Relaxed point defects in AlSiTe (R-3m)

Each is one defect in a periodic cell, named by the atoms that it adds and removes. Nearby atoms may have rearranged, and its site needn't be the most stable one. Unless it was free, the lattice is the bulk crystal's, which may come from another functional.

Al in place of one Te atom (Al17Si16Te15, charge +2, atomic moments summing to 0.3 μB), loosely relaxed in r2SCAN+rVV10:
48
Lattice="1.9967 -10.3751 0 -9.9834 -3.4584 0 0 -4.6111 -11.7828" pbc="T T T"
Si -5.887 -17.261 -11.467
Si -0.025 -13.798 -11.39
Si 0.038 -6.94 -11.431
Si -7.958 -13.825 -11.33
Si -3.995 -13.838 -11.327
Si -5.961 -10.379 -11.35
Si -2.003 -10.366 -11.308
Si -3.979 -6.914 -11.337
Al -0.018 -4.631 -10.221
Al -0.118 -7.032 -8.952
Al -7.879 -6.88 -9.039
Al -0.07 -13.954 -8.886
Al -4.006 -13.89 -8.879
Al -8.025 -13.849 -8.899
Al -2.005 -10.455 -8.866
Al -6.014 -10.404 -8.922
Al -4.046 -6.944 -8.896
Te -6.06 -15.074 -7.604
Te 0.034 -11.653 -7.612
Te -4.038 -11.578 -7.593
Te -8.069 -11.485 -7.627
Te -6.081 -8.11 -7.605
Te -2.044 -8.094 -7.572
Te -4.007 -4.679 -7.546
Te -7.968 -13.804 -4.067
Te -3.969 -13.81 -4.066
Te -5.984 -10.342 -4.053
Te -1.952 -10.329 -4.092
Te -7.992 -6.908 -4.044
Te -3.988 -6.897 -4.022
Te 0.009 -6.877 -4.007
Te -1.986 -3.438 -4.044
Al -7.959 -11.518 -2.779
Al -3.946 -11.489 -2.832
Al 0.027 -11.498 -2.797
Al -1.987 -8.059 -2.753
Al -7.964 -4.589 -2.807
Al -5.984 -8.053 -2.746
Al -3.98 -4.59 -2.749
Al 0.004 -4.572 -2.745
Si -3.889 -11.459 -0.4
Si -7.933 -4.612 -0.356
Si -7.957 -11.505 -0.325
Si -5.979 -8.063 -0.308
Si -2.058 -8.027 -0.304
Si 0 -4.68 -0.3
Si -3.983 -4.597 -0.307
Si -1.997 -1.152 -0.338

Al in place of one Te atom (Al17Si16Te15, charge -2, atomic moments summing to 0.4 μB), loosely relaxed in r2SCAN+rVV10:
48
Lattice="1.9967 -10.3751 0 -9.9834 -3.4584 0 0 -4.6111 -11.7828" pbc="T T T"
Si -6.036 -17.322 -11.393
Si -8.001 -13.852 -11.415
Si -4.013 -13.841 -11.422
Si -6.009 -10.378 -11.423
Si -2.005 -10.375 -11.421
Si -3.996 -6.92 -11.414
Si 0.01 -6.901 -11.382
Si 0.005 -13.844 -11.33
Al -7.987 -13.873 -8.974
Al -4.015 -13.917 -8.986
Al -5.989 -10.401 -8.98
Al -1.953 -10.345 -8.984
Al -8.427 -7.335 -8.971
Al -3.991 -6.932 -8.976
Al 0.385 -14.026 -8.889
Al 0.178 -6.451 -8.948
Te -6.029 -15.177 -7.805
Te -6.022 -8.087 -7.777
Te -1.881 -7.977 -7.802
Te -3.944 -4.604 -7.776
Te -7.973 -11.565 -7.743
Te -3.972 -11.559 -7.738
Te -0.005 -11.568 -7.741
Al -0.045 -4.669 -7.06
Te -8.01 -13.828 -4.118
Te -3.996 -13.82 -4.128
Te -6.008 -10.376 -4.091
Te -2.022 -10.37 -4.075
Te -7.993 -6.917 -4.135
Te -3.999 -6.924 -4.087
Te -0.032 -6.911 -4.113
Te -2.018 -3.438 -4.082
Al -8.015 -11.53 -2.8
Al -4.019 -11.537 -2.77
Al -0.007 -11.509 -2.775
Al -6.008 -8.065 -2.8
Al -1.99 -8.071 -2.76
Al -7.986 -4.612 -2.836
Al -4.011 -4.611 -2.8
Al -0.002 -4.601 -2.795
Si -8.015 -11.545 -0.378
Si -6.015 -8.074 -0.372
Si -8.002 -4.615 -0.418
Si -4.009 -4.614 -0.373
Si -0.005 -4.598 -0.356
Si -1.995 -1.143 -0.353
Si -4.027 -11.55 -0.338
Si -1.985 -8.089 -0.325

Si in place of one Al atom (Al15Si17Te16, charge -1), loosely relaxed in r2SCAN+rVV10:
48
Lattice="1.9967 -10.3751 0 -9.9834 -3.4584 0 0 -4.6111 -11.7828" pbc="T T T"
Si -7.992 -13.821 -11.473
Si 0.003 -6.927 -11.488
Si -5.983 -17.286 -11.429
Si -3.986 -13.826 -11.41
Si -0.007 -13.828 -11.433
Si -5.984 -10.373 -11.418
Si -3.987 -6.925 -11.421
Si -2.013 -10.393 -11.295
Al -8.003 -13.827 -9.025
Al -3.997 -13.819 -8.978
Al -0.002 -13.837 -9.001
Al -5.976 -10.381 -8.986
Al -0.004 -6.952 -9.049
Al -7.986 -6.913 -9.005
Al -3.99 -6.931 -8.989
Al -2.013 -10.406 -8.876
Te -6.002 -14.987 -7.71
Te 0.034 -11.553 -7.657
Te -7.993 -11.531 -7.708
Te -5.996 -8.071 -7.694
Te -1.979 -8.056 -7.67
Te -3.987 -4.617 -7.699
Te 0.009 -4.644 -7.742
Te -4.023 -11.55 -7.609
Te -4.036 -6.936 -4.221
Te -1.881 -3.42 -4.155
Te -7.952 -13.775 -4.075
Te -5.959 -10.355 -4.067
Te 0.056 -6.841 -4.147
Te -3.894 -13.852 -4.013
Te -1.969 -10.316 -4.031
Te -8.068 -6.934 -3.949
Al -7.973 -11.474 -2.805
Al -3.948 -11.529 -2.801
Al 0.043 -11.514 -2.821
Al -6.027 -8.001 -2.841
Al -2.006 -7.862 -2.82
Al -3.782 -4.729 -2.801
Al -7.925 -4.645 -2.831
Si -1.142 -5.254 -2.412
Si -7.99 -11.524 -0.373
Si -3.986 -11.517 -0.365
Si -5.968 -8.06 -0.398
Si -2.003 -8.043 -0.369
Si -7.975 -4.597 -0.393
Si -0.056 -4.638 -0.388
Si -2 -1.15 -0.387
Si -3.973 -4.626 -0.35

Si in place of one Al atom (Al15Si17Te16, charge -3), loosely relaxed in r2SCAN+rVV10:
48
Lattice="1.9967 -10.3751 0 -9.9834 -3.4584 0 0 -4.6111 -11.7828" pbc="T T T"
Si -0.017 -13.886 -11.48
Si -5.94 -10.382 -11.458
Si 0.04 -6.952 -11.525
Si -5.987 -17.28 -11.436
Si -7.939 -13.862 -11.409
Si -2.012 -10.461 -11.378
Si -3.955 -6.946 -11.448
Si -4.004 -13.935 -11.318
Al -0.018 -6.955 -9.097
Al -7.974 -13.861 -8.992
Al -0.041 -13.87 -9.042
Al -5.958 -10.391 -9.029
Al -2.07 -10.4 -8.972
Al -8.011 -6.874 -9.008
Al -3.995 -6.92 -9.022
Al -4.074 -13.911 -8.899
Te -0.011 -4.651 -7.775
Te -7.996 -11.522 -7.745
Te -0.023 -11.548 -7.743
Te -6 -8.076 -7.735
Te -1.99 -8.073 -7.707
Te -4.004 -4.647 -7.667
Te -4.041 -11.574 -7.616
Te -6.05 -15.038 -7.541
Te -2.056 -3.215 -4.584
Te 0.041 -6.751 -4.221
Te -4 -6.869 -4.128
Te -3.857 -13.816 -3.97
Te -7.939 -13.734 -4.037
Te -5.969 -10.301 -4.034
Te -1.984 -10.208 -3.988
Te -8.155 -6.92 -3.748
Al 0.017 -11.591 -2.956
Al -3.946 -11.489 -2.792
Al -8.053 -11.394 -2.837
Al -6.007 -7.943 -2.788
Al -7.896 -4.569 -2.785
Al -3.462 -4.595 -2.849
Al -1.951 -7.801 -2.717
Si -1.093 -5.426 -2.145
Si -1.982 -1.205 -0.48
Si -8.015 -11.523 -0.395
Si -5.938 -8.1 -0.354
Si -7.96 -4.583 -0.351
Si -3.933 -4.623 -0.424
Si -3.987 -11.553 -0.35
Si -2.076 -8.129 -0.315
Si -0.002 -4.693 -0.287

Si in place of one Al atom (Al15Si17Te16, charge -5), loosely relaxed in r2SCAN+rVV10:
48
Lattice="1.9967 -10.3751 0 -9.9834 -3.4584 0 0 -4.6111 -11.7828" pbc="T T T"
Si 0.004 -13.796 -11.453
Si -5.941 -10.384 -11.451
Si -4.007 -6.904 -11.481
Si -6.007 -17.285 -11.376
Si -3.984 -13.85 -11.4
Si -1.982 -10.421 -11.38
Si -0.003 -6.913 -11.445
Si -7.949 -13.883 -11.35
Al -4.071 -6.918 -9.064
Al -7.95 -13.911 -8.95
Al -4.06 -13.915 -8.973
Al 0.02 -13.797 -9.031
Al -5.921 -10.389 -9.032
Al -2.035 -10.437 -8.984
Al -7.985 -6.902 -8.96
Al -0.022 -6.921 -9.029
Te -7.944 -11.524 -7.789
Te -2.068 -8.085 -7.789
Te -5.974 -8.114 -7.651
Te -3.983 -4.628 -7.713
Te -0.023 -4.614 -7.683
Te -4.019 -11.595 -7.623
Te -0.017 -11.526 -7.626
Te -5.988 -15.038 -7.511
Te -0.004 -7.345 -5.002
Te -6.078 -10.305 -4.051
Te -3.915 -6.866 -4.057
Te -3.985 -13.775 -3.975
Te -7.993 -6.879 -4.03
Te -1.861 -3.443 -4.047
Te -7.968 -13.686 -3.902
Te -2.057 -10.242 -3.944
Al -0.016 -11.513 -2.87
Al -3.856 -4.546 -2.852
Al -4.049 -11.431 -2.778
Al -8.448 -10.937 -2.816
Al -5.987 -7.975 -2.83
Al -1.561 -7.523 -2.834
Al -8.016 -4.633 -2.784
Si -0.041 -5.582 -2.355
Si -1.988 -8.052 -0.462
Si -7.995 -11.507 -0.446
Si -5.988 -8.096 -0.376
Si -3.947 -4.618 -0.406
Si -2.001 -1.123 -0.411
Si -4.046 -11.514 -0.349
Si -7.975 -4.603 -0.338
Si 0.013 -4.661 -0.185

Si in place of one Al atom (Al15Si17Te16, charge -4, atomic moments summing to 0.3 μB), loosely relaxed in r2SCAN+rVV10:
48
Lattice="1.9967 -10.3751 0 -9.9834 -3.4584 0 0 -4.6111 -11.7828" pbc="T T T"
Si -4.008 -6.906 -11.477
Si -6.021 -17.286 -11.404
Si -7.961 -13.856 -11.358
Si -3.98 -13.831 -11.417
Si 0.001 -13.8 -11.445
Si -5.95 -10.38 -11.442
Si -1.988 -10.401 -11.376
Si -0.003 -6.898 -11.423
Al -4.041 -6.927 -9.063
Al -7.947 -13.891 -8.954
Al -4.029 -13.866 -8.986
Al 0.01 -13.803 -9.025
Al -5.936 -10.397 -9.024
Al -2.028 -10.433 -8.973
Al -8.011 -6.925 -8.984
Al -0.012 -6.919 -9.005
Te -7.943 -11.531 -7.757
Te -2.057 -8.085 -7.769
Te -5.984 -8.098 -7.693
Te -3.984 -4.632 -7.725
Te -0.025 -4.61 -7.674
Te -5.971 -15.039 -7.582
Te -4.012 -11.577 -7.62
Te -0.005 -11.531 -7.635
Te -0.007 -7.324 -4.96
Te -6.046 -10.309 -4.06
Te -3.94 -6.862 -4.075
Te -3.996 -13.793 -3.997
Te -8.041 -6.925 -3.984
Te -1.842 -3.484 -3.992
Te -7.966 -13.69 -3.894
Te -2.044 -10.259 -3.913
Al 0.004 -11.529 -2.852
Al -4.039 -11.461 -2.779
Al -8.377 -10.938 -2.834
Al -5.987 -7.983 -2.832
Al -1.622 -7.518 -2.844
Al -8.017 -4.645 -2.787
Al -3.885 -4.552 -2.849
Si -0.029 -5.597 -2.373
Si -8.004 -11.498 -0.441
Si -4.043 -11.513 -0.352
Si -5.986 -8.082 -0.382
Si -1.983 -8.046 -0.449
Si -3.96 -4.617 -0.405
Si -1.999 -1.125 -0.399
Si -7.975 -4.604 -0.345
Si 0.005 -4.626 -0.233

Si in place of one Te atom (Al16Si17Te15, charge -2), relaxed in r2SCAN+rVV10:
48
Lattice="1.9967 -10.3751 0 -9.9834 -3.4584 0 0 -4.6111 -11.7828" pbc="T T T"
Si -6.004 -17.284 -11.369
Si -7.992 -13.835 -11.43
Si -3.991 -13.825 -11.443
Si 0.015 -13.838 -11.36
Si -5.997 -10.366 -11.429
Si -1.991 -10.375 -11.443
Si -3.986 -6.908 -11.425
Si -0.002 -6.913 -11.373
Al -3.985 -13.869 -9.009
Al -7.986 -13.828 -8.988
Al -6.004 -10.369 -8.988
Al -1.958 -10.371 -9.007
Al -3.997 -6.929 -8.985
Al 0.313 -14.016 -8.913
Al -8.286 -7.084 -8.916
Al -0.004 -6.589 -8.921
Te -5.984 -15.018 -7.767
Te 0.013 -11.572 -7.761
Te -8.005 -11.518 -7.76
Te -3.977 -11.54 -7.753
Te -6.014 -8.061 -7.762
Te -1.964 -8.068 -7.764
Te -3.951 -4.604 -7.771
Si 0.017 -4.633 -7.561
Te -7.992 -13.818 -4.109
Te -4.004 -13.815 -4.104
Te -6 -10.358 -4.102
Te -2.006 -10.365 -4.102
Te -7.992 -6.888 -4.136
Te -3.992 -6.906 -4.099
Te -0.005 -6.899 -4.146
Te -2.006 -3.438 -4.127
Al -8.004 -11.513 -2.805
Al -4.002 -11.514 -2.787
Al 0.001 -11.521 -2.798
Al -1.97 -8.057 -2.801
Al -6.004 -8.044 -2.813
Al -7.991 -4.603 -2.793
Al -3.988 -4.592 -2.811
Al 0.002 -4.595 -2.827
Si -7.992 -11.532 -0.38
Si -4.008 -11.531 -0.36
Si -6 -8.06 -0.385
Si -1.972 -8.079 -0.369
Si -8.005 -4.595 -0.368
Si -3.996 -4.603 -0.383
Si 0 -4.592 -0.388
Si -1.986 -1.142 -0.374

Te in place of one Al atom (Al15Si16Te17, charge +1), relaxed in r2SCAN+rVV10:
48
Lattice="1.9967 -10.3751 0 -9.9834 -3.4584 0 0 -4.6111 -11.7828" pbc="T T T"
Si -5.976 -17.288 -11.398
Si -7.921 -13.852 -11.407
Si -3.983 -13.841 -11.41
Si 0.009 -13.845 -11.424
Si -5.984 -10.363 -11.428
Si -3.997 -6.911 -11.401
Si 0.009 -6.863 -11.409
Si -2.035 -10.416 -11.331
Al -0.004 -13.868 -8.986
Al -3.997 -13.834 -8.974
Al -5.973 -10.349 -8.985
Al -7.979 -6.923 -8.966
Al -4.011 -6.931 -8.963
Al -0.01 -6.926 -8.961
Al -7.973 -13.838 -8.943
Al -2.012 -10.406 -8.869
Te -5.979 -15 -7.67
Te 0.019 -11.566 -7.669
Te -7.975 -11.523 -7.697
Te -5.992 -8.074 -7.654
Te -1.997 -8.071 -7.663
Te -3.994 -4.623 -7.686
Te 0.004 -4.625 -7.688
Te -4.028 -11.548 -7.643
Te -2.089 -3.314 -4.332
Te 0.022 -7.051 -4.21
Te -8.004 -13.769 -4.103
Te -4.075 -13.844 -4.098
Te -2.052 -10.43 -4.125
Te -5.985 -10.325 -4.101
Te -4.022 -6.903 -4.13
Te -8.13 -6.977 -3.982
Al -2.051 -8.123 -2.85
Al -4.022 -4.581 -2.865
Al -4.038 -11.555 -2.804
Al -7.924 -11.491 -2.784
Al 0.003 -11.481 -2.83
Al -6.066 -8.002 -2.826
Al -8.026 -4.687 -2.823
Te -0.968 -5.086 -2.428
Si -7.98 -11.538 -0.352
Si -3.994 -11.526 -0.37
Si -1.987 -8.092 -0.389
Si -5.953 -8.049 -0.383
Si -7.973 -4.589 -0.385
Si -3.986 -4.584 -0.38
Si -2.014 -1.164 -0.384
Si 0.025 -4.603 -0.021

Te in place of one Al atom (Al15Si16Te17, charge -1), loosely relaxed in r2SCAN+rVV10:
48
Lattice="1.9967 -10.3751 0 -9.9834 -3.4584 0 0 -4.6111 -11.7828" pbc="T T T"
Si 0.087 -9.184 -11.702
Si -5.945 -10.369 -11.451
Si -6.017 -17.299 -11.424
Si 0.001 -13.875 -11.445
Si -3.963 -13.832 -11.438
Si -1.999 -10.37 -11.384
Si -3.988 -6.948 -11.428
Si -7.9 -13.909 -11.343
Si -0.015 -6.852 -11.167
Al -3.998 -13.829 -9.008
Al 0 -13.849 -9.003
Al -5.962 -10.39 -9.007
Al -2.03 -10.337 -8.959
Al -4.001 -6.975 -9.004
Al -8.031 -6.92 -8.987
Al -7.953 -13.866 -8.935
Al -0.028 -6.846 -8.766
Te -4.012 -4.655 -7.759
Te -5.946 -15.007 -7.651
Te -7.94 -11.547 -7.677
Te -3.993 -11.548 -7.661
Te -0.023 -11.519 -7.724
Te -6.019 -8.091 -7.704
Te -2.046 -8.08 -7.59
Te -0.014 -4.511 -7.565
Te -2.473 -3.328 -4.682
Te -0.042 -7.099 -4.351
Te -8.044 -13.936 -4.071
Te -6.036 -10.436 -4.062
Te -4.08 -6.965 -4.083
Te -4.161 -13.898 -4.02
Te -2.038 -10.409 -3.953
Te -8.053 -7.012 -4.024
Al -3.983 -4.572 -2.965
Al 0.018 -11.833 -2.867
Al -8.149 -11.552 -2.895
Al -1.937 -8.034 -2.868
Al -4.032 -11.584 -2.773
Al -6.011 -8.16 -2.762
Al -8.116 -4.696 -2.725
Te -0.287 -4.047 -2.389
Si -3.947 -4.599 -0.479
Si -8.014 -11.555 -0.433
Si -1.965 -8.049 -0.405
Si -1.989 -1.213 -0.388
Si -4.003 -11.547 -0.347
Si -5.977 -8.08 -0.345
Si -8.016 -4.644 -0.292

Te in place of one Al atom (Al15Si16Te17, charge -3), loosely relaxed in r2SCAN+rVV10:
48
Lattice="1.9967 -10.3751 0 -9.9834 -3.4584 0 0 -4.6111 -11.7828" pbc="T T T"
Si -0.045 -9.209 -11.695
Si -6.001 -17.33 -11.461
Si -7.928 -13.854 -11.45
Si -3.985 -13.798 -11.482
Si 0.018 -13.85 -11.418
Si -5.96 -10.383 -11.432
Si -3.949 -6.945 -11.449
Si -2.073 -10.393 -11.267
Si -0.018 -6.859 -11.228
Al -7.967 -13.811 -9.044
Al -4.035 -13.788 -9.049
Al 0.009 -13.829 -8.991
Al -5.966 -10.411 -9.002
Al -3.979 -6.955 -9.041
Al -8.02 -6.939 -9.028
Al -2.099 -10.363 -8.875
Al -0.027 -6.855 -8.832
Te -4.045 -4.628 -7.795
Te -5.983 -14.996 -7.73
Te -7.963 -11.541 -7.675
Te -0.002 -11.477 -7.749
Te -5.99 -8.086 -7.742
Te -4.051 -11.578 -7.561
Te -2.042 -8.05 -7.588
Te 0.006 -4.534 -7.588
Te -2.384 -3.212 -4.878
Te 0.085 -7.045 -4.296
Te -7.833 -6.907 -4.327
Te -3.867 -6.909 -4.057
Te -7.924 -13.93 -4.045
Te -5.937 -10.397 -4.012
Te -3.958 -13.889 -3.902
Te -1.911 -10.383 -3.881
Al 0.159 -11.917 -2.868
Al -8.045 -11.553 -2.884
Al -5.997 -7.979 -2.914
Al -3.596 -4.527 -2.9
Al -3.933 -11.56 -2.756
Al -1.81 -7.988 -2.822
Al -7.963 -4.813 -2.824
Te -0.817 -4.128 -2.269
Si -5.986 -8.038 -0.464
Si -3.965 -4.619 -0.453
Si -7.997 -11.542 -0.427
Si -1.949 -8.027 -0.365
Si -8.004 -4.683 -0.359
Si -1.963 -1.172 -0.417
Si -3.978 -11.538 -0.333

Te in place of one Al atom (Al15Si16Te17, charge -2, atomic moments summing to 0.5 μB), relaxed in r2SCAN+rVV10:
48
Lattice="1.9967 -10.3751 0 -9.9834 -3.4584 0 0 -4.6111 -11.7828" pbc="T T T"
Si -0.019 -9.274 -11.728
Si 0.026 -13.895 -11.464
Si -3.991 -13.815 -11.458
Si -5.978 -17.341 -11.444
Si -7.898 -13.873 -11.416
Si -5.96 -10.389 -11.438
Si -3.958 -6.958 -11.438
Si -2.069 -10.405 -11.255
Si -0.005 -6.911 -11.275
Al 0.007 -13.873 -9.03
Al -7.936 -13.828 -9.01
Al -4.035 -13.802 -9.022
Al -5.961 -10.407 -8.997
Al -3.975 -6.965 -9.02
Al -7.998 -6.946 -9.008
Al -2.105 -10.377 -8.86
Al -0.027 -6.887 -8.87
Te 0.006 -11.519 -7.791
Te -4.032 -4.637 -7.788
Te -5.97 -15.016 -7.693
Te -7.969 -11.54 -7.677
Te -5.979 -8.094 -7.718
Te -4.054 -11.584 -7.555
Te -2.022 -8.061 -7.583
Te 0 -4.568 -7.627
Te -2.396 -3.18 -4.846
Te -7.835 -6.855 -4.336
Te -7.944 -13.856 -4.068
Te -3.899 -6.89 -4.075
Te 0.062 -6.865 -4.115
Te -5.939 -10.366 -4.038
Te -3.966 -13.849 -3.934
Te -1.935 -10.32 -3.94
Al 0.11 -11.823 -2.936
Al -6.019 -7.963 -2.909
Al -3.647 -4.522 -2.909
Al -7.993 -11.514 -2.837
Al -3.937 -11.524 -2.769
Al -1.89 -7.974 -2.783
Al -7.963 -4.753 -2.839
Te -0.764 -4.257 -2.333
Si -5.979 -8.05 -0.459
Si -7.971 -11.558 -0.394
Si -7.998 -4.683 -0.373
Si -3.962 -4.623 -0.444
Si -1.967 -1.235 -0.446
Si -3.972 -11.541 -0.341
Si -1.961 -8.049 -0.34

Te in place of one Si atom (Al16Si15Te17, charge -2), loosely relaxed in r2SCAN+rVV10:
48
Lattice="1.9967 -10.3751 0 -9.9834 -3.4584 0 0 -4.6111 -11.7828" pbc="T T T"
Te -0.03 -9.223 -11.653
Si -5.992 -17.293 -11.428
Si -3.99 -13.839 -11.424
Si -0.025 -13.727 -11.382
Si -6.096 -10.412 -11.389
Si -4.06 -6.871 -11.448
Si -0.038 -6.503 -11.357
Si -2.371 -10.562 -11.347
Si -7.589 -14.081 -11.213
Al -4.021 -13.832 -8.974
Al -0.016 -13.799 -8.95
Al -6.031 -10.397 -8.965
Al -2.074 -10.42 -8.965
Al -8.028 -6.889 -8.972
Al -4.051 -6.886 -9.025
Al -0.025 -6.818 -8.971
Al -7.918 -13.892 -8.853
Te -2.036 -8.059 -7.768
Te -8.048 -11.523 -7.682
Te -6.004 -8.078 -7.704
Te -3.995 -4.615 -7.665
Te -4.053 -11.554 -7.606
Te -0.036 -11.501 -7.639
Te -0.025 -4.551 -7.589
Te -5.923 -15.013 -7.538
Te -0.076 -6.988 -4.318
Te -7.919 -6.766 -4.345
Te -5.962 -10.383 -4.218
Te -1.961 -10.402 -4.061
Te -7.973 -13.762 -4.011
Te -3.913 -13.813 -4.046
Te -4.072 -6.956 -3.986
Te -1.713 -3.612 -3.665
Al -7.955 -4.622 -2.852
Al 0.061 -11.553 -2.752
Al -4.008 -11.49 -2.811
Al -8.027 -11.276 -2.831
Al -6.304 -8.177 -2.79
Al -1.974 -8.045 -2.849
Al -3.924 -4.643 -2.738
Al -9.165 -8.505 -2.57
Si -7.964 -11.548 -0.397
Si -4.075 -11.477 -0.373
Si -5.97 -8.091 -0.37
Si -2.02 -8.08 -0.401
Si -7.995 -4.588 -0.399
Si -4.169 -4.605 -0.326
Si -2.092 -0.996 -0.34

Te in place of one Si atom (Al16Si15Te17, charge -4), loosely relaxed in r2SCAN+rVV10:
48
Lattice="1.9967 -10.3751 0 -9.9834 -3.4584 0 0 -4.6111 -11.7828" pbc="T T T"
Si -6.027 -17.353 -11.466
Si -3.985 -13.798 -11.43
Si -0.003 -13.812 -11.428
Si -6.016 -10.405 -11.421
Si -3.979 -6.927 -11.448
Si -7.771 -13.965 -11.321
Si -2.175 -10.48 -11.158
Si -0.005 -6.826 -11.244
Al -8.017 -13.812 -8.952
Al -0.017 -13.798 -8.985
Al -4.093 -13.734 -8.992
Al -5.969 -10.46 -8.987
Al -8.104 -6.933 -9.026
Al -3.992 -6.93 -9.03
Al -0.003 -6.816 -8.879
Al -2.162 -10.449 -8.811
Te -6.018 -8.082 -7.787
Te -4.053 -4.601 -7.753
Te -6.01 -15.016 -7.643
Te -7.997 -11.513 -7.628
Te -0.042 -11.517 -7.625
Te -2.047 -8.05 -7.641
Te -0.059 -4.502 -7.524
Te -4.121 -11.591 -7.4
Te 0.044 -7.054 -4.474
Te -7.756 -6.806 -4.514
Te -2.044 -3.391 -4.299
Te -7.926 -13.809 -4.139
Te -3.935 -6.92 -4.11
Te -5.959 -10.351 -4.037
Te -3.954 -13.841 -3.886
Te -1.943 -10.312 -3.887
Al 0.173 -4.614 -3.46
Al 0.147 -11.575 -2.769
Al -8.055 -11.462 -2.833
Al -6.052 -7.974 -2.818
Al -8.05 -4.777 -2.767
Al -3.97 -11.494 -2.683
Al -1.84 -7.833 -2.722
Al -3.833 -4.659 -2.74
Te 0.008 -4.754 -0.949
Si -7.986 -11.549 -0.384
Si -5.975 -8.074 -0.374
Si -4.028 -11.515 -0.266
Si -1.997 -8.015 -0.289
Si -8.044 -4.68 -0.315
Si -4.004 -4.671 -0.298
Si -1.947 -1.134 -0.318

Te in place of one Si atom (Al16Si15Te17, charge -3, atomic moments summing to 0.3 μB), loosely relaxed in r2SCAN+rVV10:
48
Lattice="1.9967 -10.3751 0 -9.9834 -3.4584 0 0 -4.6111 -11.7828" pbc="T T T"
Si -6.046 -17.359 -11.484
Si -0.044 -6.959 -11.466
Si -4.013 -6.909 -11.457
Si -7.907 -13.964 -11.393
Si -4.102 -13.885 -11.405
Si -0.06 -13.809 -11.384
Si -6.07 -10.409 -11.441
Si -2.407 -10.646 -11.087
Al -0.022 -6.891 -9.081
Al -8.075 -13.868 -8.984
Al -4.094 -13.798 -8.968
Al -0.041 -13.822 -8.952
Al -5.991 -10.467 -9.006
Al -8.08 -6.955 -9.046
Al -4.027 -6.936 -9.038
Al -2.116 -10.451 -8.755
Te -6.028 -8.111 -7.784
Te -6.063 -15.042 -7.687
Te -8.03 -11.552 -7.724
Te -2.039 -8.043 -7.694
Te -4.068 -4.634 -7.715
Te -0.041 -11.555 -7.56
Te -0.042 -4.62 -7.643
Te -4.129 -11.598 -7.454
Te 0.085 -6.949 -4.525
Te -7.673 -6.663 -4.434
Te -5.918 -10.298 -4.09
Te -3.846 -6.851 -4.077
Te -1.806 -3.371 -4.054
Te -7.88 -13.729 -4.041
Te -3.792 -13.712 -3.944
Te -1.891 -10.146 -3.873
Al 0.463 -4.666 -3.243
Al -5.962 -7.952 -2.855
Al -8.043 -11.314 -2.847
Al -7.859 -4.554 -2.791
Al -3.906 -11.378 -2.718
Al 0.107 -11.442 -2.737
Al -3.752 -4.61 -2.72
Al -1.704 -7.6 -2.596
Te -0.277 -5.344 -0.828
Si -8.031 -11.574 -0.404
Si -6.051 -8.079 -0.414
Si -8.083 -4.665 -0.351
Si -4.071 -11.54 -0.308
Si -2.121 -8.144 -0.253
Si -4.063 -4.662 -0.297
Si -1.982 -1.112 -0.305

Te in place of one Si atom (Al32Si31Te33, charge +2), relaxed in r2SCAN+rVV10:
96
Lattice="7.9867 -4.6111 -11.7828 0 9.2223 -11.7828 7.9867 4.6111 11.7828" pbc="T T T"
Te 7.99 4.607 -19.472
Te 7.983 2.252 -15.888
Te 5.927 5.801 -15.887
Te 10.033 5.799 -15.89
Al 7.98 4.62 -14.869
Al 7.976 -2.296 -14.589
Al 10.021 1.131 -14.609
Al 12.021 4.593 -14.61
Al 1.981 8.082 -14.592
Al 13.966 8.079 -14.59
Si 7.981 -2.311 -12.158
Si 5.971 1.094 -12.173
Si 10.005 1.079 -12.179
Si 3.919 4.644 -12.177
Te 8 4.605 -12.161
Si 12.055 4.629 -12.18
Si 1.976 8.082 -12.161
Si 5.924 8.12 -12.179
Si 10.025 8.117 -12.174
Si 13.978 8.077 -12.159
Si 7.987 -0.012 -11.409
Si 3.967 6.933 -11.406
Si 11.989 6.922 -11.41
Si 5.747 3.336 -11.342
Si 10.239 3.311 -11.344
Si 7.971 7.19 -11.344
Al 7.995 -0.031 -8.98
Al 3.97 6.929 -8.976
Al 12.009 6.922 -8.981
Al 10.009 3.441 -8.912
Al 5.984 3.453 -8.91
Al 7.986 6.925 -8.913
Te 5.996 -1.158 -7.687
Te 9.993 -1.158 -7.683
Te 3.982 2.291 -7.682
Te 7.994 2.286 -7.695
Te 12.01 2.288 -7.676
Te 1.995 5.76 -7.683
Te 5.975 5.773 -7.687
Te 10 5.765 -7.697
Te 13.984 5.756 -7.684
Te 3.995 9.224 -7.683
Te 7.993 9.238 -7.681
Te 11.986 9.216 -7.687
Te 3.97 0.015 -4.121
Te 7.976 0.014 -4.119
Te 11.98 0.015 -4.117
Te 1.987 3.453 -4.12
Te 5.984 3.463 -4.117
Te 9.974 3.467 -4.114
Te 13.967 3.454 -4.116
Te 4 6.915 -4.122
Te 7.983 6.926 -4.117
Te 11.967 6.923 -4.119
Te 5.993 10.391 -4.12
Te 9.961 10.394 -4.121
Al 5.972 -1.094 -2.826
Al 9.978 -1.098 -2.822
Al 3.99 2.317 -2.817
Al 7.98 2.325 -2.813
Al 11.965 2.317 -2.813
Al 13.929 5.745 -2.82
Al 6.001 5.761 -2.815
Al 9.966 5.765 -2.812
Al 7.978 9.225 -2.816
Al 11.921 9.212 -2.824
Si 3.984 2.301 -0.388
Si 7.987 2.312 -0.384
Si 11.983 2.305 -0.384
Si 6.001 5.758 -0.386
Si 9.979 5.761 -0.383
Si 7.987 9.233 -0.387
Si 1.994 1.158 0.367
Si 5.988 1.187 0.372
Si 9.988 1.183 0.368
Si 13.972 1.155 0.366
Si 4.029 4.589 0.373
Si 7.991 4.609 0.361
Si 11.957 4.593 0.369
Si 6.028 8.051 0.372
Si 9.954 8.055 0.373
Si 7.981 11.528 0.366
Al 1.997 1.149 2.797
Al 13.983 1.147 2.794
Al 5.986 1.157 2.804
Al 10 1.154 2.798
Al 4.006 4.592 2.805
Al 7.997 4.603 2.793
Al 11.985 4.593 2.799
Al 6.013 8.065 2.805
Al 9.976 8.069 2.805
Al 7.988 11.527 2.796
Te 6.006 3.456 4.1
Te 9.988 3.453 4.096
Te 7.996 6.901 4.102
Te 7.971 4.623 7.679
